Relaxed structures: amorphous Ta50Bi26Nb24 oxide

A learned potential made each cell by melting and quenching, and DFT then relaxed it at 0 K.

A cell of the glass, with its volume free (Bi8Nb7O67Ta15), relaxed in r2SCAN+rVV10:
97
Lattice="11.1313 0 0 0 11.1313 0 0 0 11.1313" pbc="T T T"
O 7.849 8.486 0.068
Bi 7.155 1.374 0.193
O 8.521 3.219 0.189
O 1.83 7.905 0.237
Nb 10.43 3.369 0.771
O 4.656 1.465 0.885
O 6.087 3.86 0.854
Ta 7.656 4.916 0.933
O 1.58 10.176 1.102
Nb 3.046 0.595 1.216
O 10.627 1.603 1.309
O 0.714 4.59 1.371
O 10.423 7.861 1.381
O 6.073 9.576 1.543
O 9.386 4.823 1.801
Ta 0.949 8.489 1.917
Bi 4.261 3.521 2.033
O 2.316 1.897 2.236
O 7.038 6.183 2.247
Bi 8.475 8.626 2.186
O 9.348 10.568 2.294
O 1.797 6.945 2.652
O 3.677 10.589 2.658
O 8.146 1.974 2.77
O 4.465 5.509 2.949
Ta 9.886 1.044 3.056
O 4.252 7.952 3.307
Bi 11.089 5.129 3.437
Ta 5.137 9.709 3.432
O 10.857 2.992 3.526
O 5.494 2.805 3.64
O 6.317 0.096 3.721
O 0.433 9.009 3.662
Nb 5.833 6.613 3.757
O 6.627 8.374 3.93
O 0.188 0.493 4.159
Nb 2.884 6.446 4.24
Ta 6.919 1.804 4.302
O 2.044 4.735 4.253
Bi 1.475 2.113 4.711
O 8.724 0.617 4.822
O 8.114 3.264 5.038
O 7.014 5.862 5.074
O 9.421 8.938 5.136
O 1.686 7.406 5.246
O 4.493 6.524 5.318
O 4.611 9.916 5.29
Ta 0.327 8.967 5.584
O 9.766 5.646 5.724
O 1.911 9.934 5.831
Ta 8.814 10.413 6.14
O 6.462 1.481 6.233
Ta 8.053 4.663 6.194
O 0.194 2.752 6.31
O 2.878 1.068 6.721
O 7.042 9.993 6.833
Ta 3.496 10.235 6.802
O 10.622 10.387 6.807
Bi 6.037 7.756 6.897
O 11.072 7.749 7.013
O 6.638 4.085 7.244
Ta 10.247 6.181 7.547
O 4.161 8.583 7.641
O 9.378 4.164 7.74
O 8.222 6.602 7.72
O 8.583 0.505 7.781
Ta 6.6 0.645 7.909
O 4.768 0.133 7.993
Ta 11.076 3.175 8.08
O 0.614 5.149 8.096
O 4.966 6.079 8.062
O 1.809 2.854 8.521
O 2.418 10.47 8.504
Ta 2.969 1.434 8.646
O 9.047 9.196 8.724
O 10.759 1.44 8.798
O 4.358 2.599 8.957
O 2.17 7.971 9.049
O 6.516 8.194 9.046
Bi 5.805 4.142 9.143
O 6.89 2.051 9.236
Nb 3.804 6.987 9.244
Nb 9.905 10.927 9.196
O 10.085 6.757 9.471
Ta 8.317 7.644 9.51
O 3.066 5.442 9.946
O 6.454 10.707 9.896
O 0.193 9.929 9.974
O 10.952 3.729 10.182
Ta 2.027 9.604 10.232
O 2.374 0.764 10.463
Bi 0.973 5.923 10.483
O 7.685 5.88 10.504
O 8.954 0.29 10.625
O 4.826 7.471 10.73
Nb 5.765 9.221 10.826
O 3.952 9.891 10.863

A cell of the glass, with its volume free (Bi8Nb7O67Ta15), relaxed in r2SCAN+rVV10:
97
Lattice="11.3212 0 0 0 11.3212 0 0 0 11.3212" pbc="T T T"
Ta 10.352 0.673 0.153
Ta 9.642 8.622 0.233
O 0.996 3.39 0.428
O 3.829 1.833 0.618
O 4.805 4.291 0.745
O 7.92 9.368 0.808
O 8.617 1.3 0.871
Nb 2.857 3.57 0.868
O 4.974 10.544 1.063
Bi 8.205 5.455 1.34
O 6.517 7.094 1.33
O 9.57 7.111 1.316
Nb 6.134 9.055 1.355
O 2.733 5.485 1.506
O 2.265 9.469 1.534
Ta 4.788 6.029 1.597
O 10.625 9.56 1.848
O 10.779 0.889 2.147
O 4.379 8.029 2.251
O 9.222 3.507 2.506
O 6.285 5.096 2.644
Ta 8.822 1.587 2.7
O 2.496 3.378 2.827
O 6.602 9.685 3.036
O 7.052 1.303 3.167
Ta 2.853 8.647 3.31
O 0.184 4.978 3.409
O 1.814 7.159 3.404
Ta 10.913 10.553 3.387
Ta 2.084 5.134 3.486
O 4.132 5.66 3.526
O 8.836 5.763 3.526
O 9.07 11.162 3.681
O 1.582 10.203 3.969
Ta 9.886 4.326 4.202
Bi 8.459 7.963 4.168
Nb 5.814 5.31 4.528
Nb 6.929 11.103 4.503
O 9.478 2.332 4.603
O 0.147 0.631 4.849
O 6.66 6.935 4.837
O 10.512 9.305 4.802
O 3.59 8.76 4.972
O 5.213 11.065 5.041
O 6.425 3.633 5.081
O 2.323 5.063 5.354
O 7.55 9.591 5.448
O 11.319 3.73 5.637
O 7.299 1.155 5.927
O 8.814 4.512 5.858
Ta 1.58 10.919 5.909
Ta 10.836 2.05 6.129
O 4.731 5.641 6.094
O 9.239 7.389 6.082
Nb 7.778 2.983 6.413
Bi 5.45 8.638 6.42
O 3.188 11.271 6.658
Ta 10.345 8.766 6.772
O 0.917 9.498 6.846
Bi 5.063 0.967 7.041
O 0.885 1.075 7.094
Ta 3.211 5.096 7.106
O 9.407 2.203 7.292
O 3.09 3.255 7.371
O 9.352 9.982 7.592
O 5.792 10.437 7.767
O 6.818 3.406 7.876
O 1.939 6.199 7.978
O 4.225 7.906 8.105
O 10.892 7.573 8.216
O 6.816 7.755 8.214
O 4.491 5.369 8.64
O 0.45 3.734 8.665
Bi 8.374 6.225 8.686
Bi 2.178 2.12 8.985
O 4.326 1.512 9.168
Bi 7.375 10.006 9.269
Ta 1.033 7.152 9.357
Nb 5.242 7.251 9.494
Bi 5.396 3.843 9.812
O 6.687 5.773 9.964
O 2.441 8.236 9.96
O 8.867 7.808 10.051
O 3.058 3.713 10.214
O 6.413 0.43 10.328
O 10.453 2.103 10.331
Nb 11.083 4.001 10.311
O 3.252 10.675 10.262
O 9.407 4.802 10.376
O 0.63 5.807 10.521
O 5.865 8.833 10.495
O 9.609 10.532 10.635
O 0.168 8.611 10.734
Ta 4.66 0.447 10.937
O 4.402 6.708 11.126
Ta 1.831 9.708 11.11
O 0.834 0.004 11.16

A cell of the glass, with its volume free (Bi8Nb8O72Ta16), relaxed in r2SCAN+rVV10:
104
Lattice="11.6868 0 0 0 11.6868 0 0 0 11.6868" pbc="T T T"
O 5.415 11.538 0.335
O 3.027 3.833 0.582
O 5.239 6.079 0.603
Bi 8.705 8.807 0.591
Ta 10.184 2.958 0.684
O 8.348 6.451 0.837
Bi 1.635 5.504 1.13
O 2.969 10.625 1.134
Ta 5.085 9.902 1.162
O 0.475 11.668 1.17
O 6.776 9.127 1.312
Nb 2.441 0.774 1.631
O 9.38 10.762 1.649
O 7.05 1.769 2.024
O 1.248 7.905 2.068
O 10.474 1.662 2.25
O 3.906 8.507 2.161
O 10.98 6.164 2.323
O 3.963 1.485 2.361
O 9.823 3.895 2.372
O 6.87 4.509 2.367
Ta 5.113 5.435 2.399
O 9.564 8.239 2.479
Nb 10.825 11.342 2.514
O 1.539 2.363 2.623
O 3.148 5.329 2.711
Ta 2.351 9.388 2.665
Bi 8.827 5.837 2.811
O 5.05 10.704 2.981
O 0.085 9.789 3.133
Ta 11.307 7.761 3.237
O 4.821 3.632 3.314
O 2.377 11.367 3.397
Ta 6.67 2.75 3.506
Ta 2.939 3.175 3.641
O 5.515 6.669 3.625
Ta 10.279 2.535 4.065
Ta 4.259 0.226 4.174
O 10.668 0.516 4.315
O 8.447 2.731 4.259
O 5.813 1.344 4.476
O 0.792 6.652 4.493
O 2.499 8.908 4.467
O 11.368 3.989 4.607
O 3.231 1.836 4.876
O 10.242 7.83 4.893
O 2.265 4.293 4.968
Bi 3.483 7.084 4.967
O 6.47 4.088 5.239
Ta 0.712 5.232 5.73
O 4.187 10.934 5.723
O 9.633 10.346 5.854
O 10.297 2.104 6.025
O 4.57 8.269 6.353
Nb 10.386 0.303 6.491
Nb 9.813 8.565 6.556
O 10.831 5.742 6.661
O 2.098 6.516 6.727
Nb 6.321 4.514 6.976
O 6.4 11.034 7.036
O 4.267 4.879 7.086
O 0.38 11.521 7.096
O 8.797 7.018 7.222
Ta 4.902 9.848 7.243
O 8.139 4.497 7.542
O 6.304 6.483 7.529
O 1.281 4.387 7.573
O 11.289 8.632 7.563
Bi 4.783 1.309 7.919
O 9.176 0.251 7.986
O 6.002 3.036 7.998
O 8.399 9.218 7.957
Bi 1.377 9.912 8.147
Ta 9.705 5.404 8.166
Ta 2.943 5.52 8.189
O 3.576 10.635 8.308
O 10.427 3.593 8.384
Nb 7.298 7.592 8.562
O 6.047 9.125 8.663
Nb 7.647 10.978 8.674
O 3.394 7.234 8.996
O 6.327 0.625 9.282
O 3.616 2.194 9.446
Nb 0.321 3.937 9.36
O 0.572 1.966 9.459
O 11.208 5.677 9.451
O 8.574 6.324 9.562
O 2.202 4.535 9.782
O 4.594 5.139 9.815
O 0.542 10.746 9.933
O 6.375 7.183 10.27
O 8.031 10.558 10.388
Ta 3.969 3.545 10.682
Ta 4.35 7.155 10.696
Ta 0.447 0.69 10.811
Bi 7.226 5.262 11.155
O 4.515 8.918 11.239
O 10.414 1.276 11.374
O 5.613 2.942 11.367
O 11.588 3.796 11.432
Bi 6.944 1.216 11.536
O 2.148 1.268 11.508
O 8.648 3.401 11.518
O 2.782 6.756 11.609

A cell of the glass, with its volume free (Bi8Nb7O67Ta15), relaxed in r2SCAN+rVV10:
97
Lattice="11.4065 0 0 0 11.4065 0 0 0 11.4065" pbc="T T T"
Bi 11.151 1.427 0.096
Ta 5.098 2.326 0.079
O 10.012 6.886 0.104
O 0.993 8.266 0.13
O 3.072 10.005 0.07
O 5.86 9.898 0.201
O 6.827 3.186 0.314
Nb 6.669 8.046 0.282
O 8.271 9.103 0.305
O 1.295 2.799 1.19
Nb 4.541 10.701 1.183
Bi 3.034 4.651 1.324
O 3.426 7.558 1.283
O 0.674 5.306 1.372
Bi 10.978 9.403 1.38
O 5.548 0.854 1.722
O 4.267 2.897 1.784
Bi 8.304 4.101 1.803
O 6.064 7.587 1.897
O 0.361 11.392 1.921
O 10.064 2.876 1.961
O 3.122 0.454 2.318
Ta 0.35 3.336 2.734
O 4.492 9.557 2.682
O 4.404 5.647 2.89
O 7.318 2.739 2.983
Ta 4.202 7.673 3.127
O 11.254 7.702 3.256
O 1.505 9.641 3.312
Ta 4.56 1.632 3.371
O 2.142 4.084 3.371
Ta 1.582 0.14 3.467
O 8.554 6.765 3.532
O 10.667 4.694 3.73
O 2.47 7 3.661
O 0.57 1.798 3.776
O 4.864 3.304 4.26
Ta 10.396 6.421 4.304
O 5.982 1.068 4.444
O 5.532 7.305 4.504
O 3.139 1.08 4.595
Bi 3.516 4.905 4.743
Ta 6.952 2.787 4.838
Nb 1.34 8.255 4.752
O 7.079 4.816 4.883
Nb 7.279 6.789 4.947
O 3.302 8.684 5.121
O 11.019 9.336 5.298
O 0.566 6.649 5.43
O 8.632 2.599 5.506
O 1.366 11.171 5.475
O 7.843 8.525 5.733
O 9.322 6.46 5.926
O 3.631 2.655 6.494
Nb 2.626 0.98 6.597
O 1.147 2.045 6.83
O 6.255 2.809 6.806
O 1.49 8.692 6.826
O 7.066 6.456 6.938
Nb 0.011 10.225 6.863
O 3.99 10.793 6.854
O 10.449 0.397 7.029
Bi 8.587 4.439 6.971
O 10.678 3.981 7.131
Ta 3.384 9.052 7.057
Nb 8.568 8.021 7.416
O 4.515 7.668 7.466
Ta 10.827 2.23 7.727
O 10.042 9.221 7.867
Ta 4.82 2.863 7.977
O 1.608 11.082 8.021
O 4.569 4.662 8.106
O 8.867 2.325 8.36
O 3.519 1.316 8.533
O 9.27 6.54 8.525
Bi 5.777 6.406 8.69
O 7.389 8.529 8.705
O 7.688 4.582 9.183
O 3.044 9.258 9.158
O 0 2.247 9.425
O 6.045 2.223 9.517
Ta 2.823 11.241 9.686
O 11.087 5.269 9.938
Ta 7.916 2.697 9.968
Bi 8.687 10.436 10.063
Ta 9.153 5.671 10.182
O 2.245 6.437 10.392
O 4.955 7.706 10.589
O 1.536 0.526 10.666
O 4.031 3.568 10.73
O 8.435 1.08 10.808
O 4.299 0.643 10.881
Ta 3.072 8.075 10.919
O 9.184 3.841 11.008
O 7.515 6.469 10.988
O 10.562 10.582 10.959
Ta 0.447 6.328 11.271

A cell of the glass, with its volume free (Bi8Nb8O72Ta16), relaxed in r2SCAN+rVV10:
104
Lattice="11.5016 0 0 0 11.5016 0 0 0 11.5016" pbc="T T T"
O 9.966 9.871 0.022
Bi 6.532 4.03 0.28
O 5.292 9.773 0.281
O 2.038 8.598 0.41
Ta 0.222 9.679 0.53
Ta 4.413 7.894 0.849
O 5.954 6.933 0.912
O 7.783 2.493 1.047
O 0.249 2.664 1.014
O 7.928 5.342 1.136
O 3.185 6.419 1.138
Ta 9.923 2.591 1.375
O 11.367 8.039 1.419
O 7.582 11.306 1.351
O 8.011 8.549 1.461
Nb 1.329 6.758 1.574
O 0.734 11.161 1.591
Ta 5.388 11.322 1.665
O 3.542 11.172 1.76
O 5.128 3.977 1.862
O 2.834 2.141 2.043
Nb 7.603 6.803 2.171
O 0.54 5.401 2.564
O 4.194 8.579 2.607
Ta 2.092 0.492 2.738
O 9.863 1.256 2.69
O 5.475 1.353 2.804
O 9.741 3.914 2.789
Nb 7.974 10.161 2.824
O 9.305 6.584 3.128
O 6.096 10.19 3.064
Ta 4.349 2.932 3.201
O 1.902 7.659 3.161
O 9.907 9.655 3.181
O 6.499 6.256 3.573
O 2.188 10.358 3.841
O 0.819 1.469 3.936
Nb 10.707 5.093 3.933
O 7.775 8.482 4.035
O 2.965 3.956 4.174
Ta 3.082 8.72 4.203
O 8.159 11.458 4.23
O 3.213 1.315 4.39
Ta 9.829 8.116 4.352
Bi 10.445 0.301 4.599
O 11.22 6.922 4.649
Bi 7.688 2.113 4.733
O 5.448 3.281 4.724
O 0.417 4.041 4.807
O 4.744 7.621 5.081
Ta 1.741 2.705 5.191
Ta 6.646 7.298 5.251
O 9.474 4.803 5.537
O 2.17 7.932 5.71
O 3.989 9.917 5.745
O 9.513 1.787 5.808
O 8.77 7.221 5.855
O 10.059 9.364 5.857
Bi 4.252 4.637 6.238
O 6.748 5.752 6.345
Bi 4.172 0.682 6.356
O 6.656 1.503 6.54
O 3.225 2.727 6.52
O 0.663 2.195 6.633
O 6.463 8.585 6.655
O 2.037 5.259 6.85
Ta 8.609 5.367 7.095
Nb 4.565 8.661 7.07
Ta 1.861 6.999 7.347
Ta 9.763 8.28 7.445
O 3.975 6.927 7.526
O 11.425 7.454 7.481
O 2.475 0.263 7.607
O 7.872 3.685 7.588
Bi 10.689 2.527 8.077
O 5.195 3.725 8.122
O 2.67 8.984 8.05
Nb 6.471 2.455 8.173
O 8.507 7.014 8.215
O 10.028 4.968 8.423
O 5.283 9.669 8.56
O 5.261 0.929 8.798
O 9.559 9.477 8.8
O 11.428 0.662 8.879
Nb 1.657 0.173 9.242
O 1.681 6.996 9.343
O 0.443 3.72 9.632
O 7.422 2.253 9.854
Ta 2.472 8.603 9.93
Ta 5.233 10.914 9.984
O 3.344 10.572 10.095
O 7.315 10.89 10.14
O 0.888 9.946 10.174
O 2.198 1.525 10.324
Ta 10.691 5.239 10.31
O 4.121 7.877 10.415
Bi 8.526 8.607 10.537
O 9.937 6.941 10.562
Nb 7.865 0.899 11.168
Bi 1.809 3.422 11.309
O 9.723 4.059 11.316
O 9.648 1.19 11.364
O 5.63 0.838 11.48
O 0.704 5.623 11.472

A cell of the glass, with its volume free (Bi8Nb7O67Ta15), relaxed in r2SCAN+rVV10:
97
Lattice="11.2922 0 0 0 11.2922 0 0 0 11.2922" pbc="T T T"
Bi 10.139 6.52 0.343
O 9.848 9.558 0.291
O 6.685 2.924 0.434
Bi 6.706 5.365 0.376
O 1.743 9.33 0.442
O 4.014 10.323 0.485
O 3.349 6.977 0.598
O 3.176 4.237 0.71
O 2.187 1.038 0.774
O 8.727 0.791 1.162
O 7.96 6.916 1.335
Ta 3.298 8.696 1.435
Ta 5.863 10.431 1.483
O 0.959 5.814 1.656
Ta 2.968 5.596 1.93
O 5.207 8.683 1.852
Nb 9.465 10.546 1.914
O 7.592 9.92 1.963
O 11.227 11.217 2.006
O 0.242 2.93 2.205
O 9.749 5.435 2.421
O 9.91 8.39 2.622
O 5.496 0.362 2.824
O 4.635 5.266 2.809
Bi 1.694 0.644 2.872
Nb 0.106 4.597 2.945
O 2.697 9.984 2.878
O 2.936 7.509 3.033
Ta 8.365 6.797 3.261
O 2.076 4.687 3.507
O 7.24 5.441 3.765
O 5.908 3.041 3.928
O 9.63 10.475 3.939
O 7.279 8.204 4.037
O 7.691 0.683 4.375
Ta 10.619 8.65 4.367
O 0.861 7.485 4.493
Nb 2.373 8.726 4.493
Ta 5.909 1.347 4.574
Ta 5.436 4.889 4.57
O 4.428 9.316 4.65
O 0.891 9.954 4.597
O 9.619 6.968 4.743
O 0.032 4.344 4.82
O 5.274 6.738 5
O 4.088 0.881 5.054
O 3.76 4.382 5.294
Nb 5.869 8.476 5.307
Ta 1.885 4.038 5.449
O 1.928 2.206 5.477
Ta 8.605 10.814 5.594
O 9.679 9.209 5.993
O 7 9.987 6.185
O 2.611 8.403 6.337
O 6.351 1.739 6.429
O 6.116 4.443 6.388
Nb 3.126 0.997 6.708
O 9.537 0.617 6.791
O 1.715 4.628 7.184
O 5.305 8.032 7.167
O 3.846 10.656 7.279
O 1.235 0.657 7.37
Bi 9.989 7.218 7.43
O 7.874 7.126 7.544
O 4.157 2.181 7.597
Ta 6.136 3.196 7.793
Nb 3.381 8.563 8.114
Nb 10.909 0.661 8.233
O 10.509 5.266 8.201
O 7.934 3.831 8.271
O 10.654 9.99 8.401
O 10.655 2.514 8.677
O 3.098 6.892 8.661
Ta 6.512 7.799 8.682
Bi 5.573 11.096 8.859
O 6.705 1.795 9.236
O 5.081 3.987 9.177
Bi 1.612 5.161 9.226
O 2.219 9.578 9.163
Ta 9.503 4.059 9.268
O 7.572 9.276 9.3
O 4.948 8.991 9.352
O 9.863 7.755 9.554
O 9.078 0.29 9.679
O 3.697 0.533 9.722
O 2.088 3.105 9.823
Ta 9.391 9.694 9.777
O 6.19 6.545 9.943
O 0.651 0.393 10.012
O 11.053 4.61 10.643
O 8.576 5.291 10.579
Bi 4.069 2.716 10.656
O 9.216 2.74 10.724
Ta 2.296 10.839 10.667
Ta 7.714 1.613 10.94
O 6.432 11.287 11.114
Bi 0.372 2.408 11.214
